Relaxed surfaces of Ta2MgC (P-3m1)

Miller indices refer to the conventional cell with roughly a = 3.1 Å, c = 14.9 Å. A slab's termination, or an adsorbate's site, needn't be the most stable one. Unless it was free, the lattice is the bulk crystal's, which may come from another functional.

A (0001) slab (2 C, 2 Mg and 4 Ta atoms), relaxed in r2SCAN:
8
Lattice="3.1111 0 0 -1.5555 2.6943 0 0 0 27.244" pbc="T T F"
Mg 1.556 0.898 7.467
Ta 0 1.796 9.919
C 0 0 11.143
Ta 1.556 0.898 12.384
Ta 0 1.796 14.86
C 0 0 16.101
Ta 1.556 0.898 17.325
Mg 0 1.796 19.777
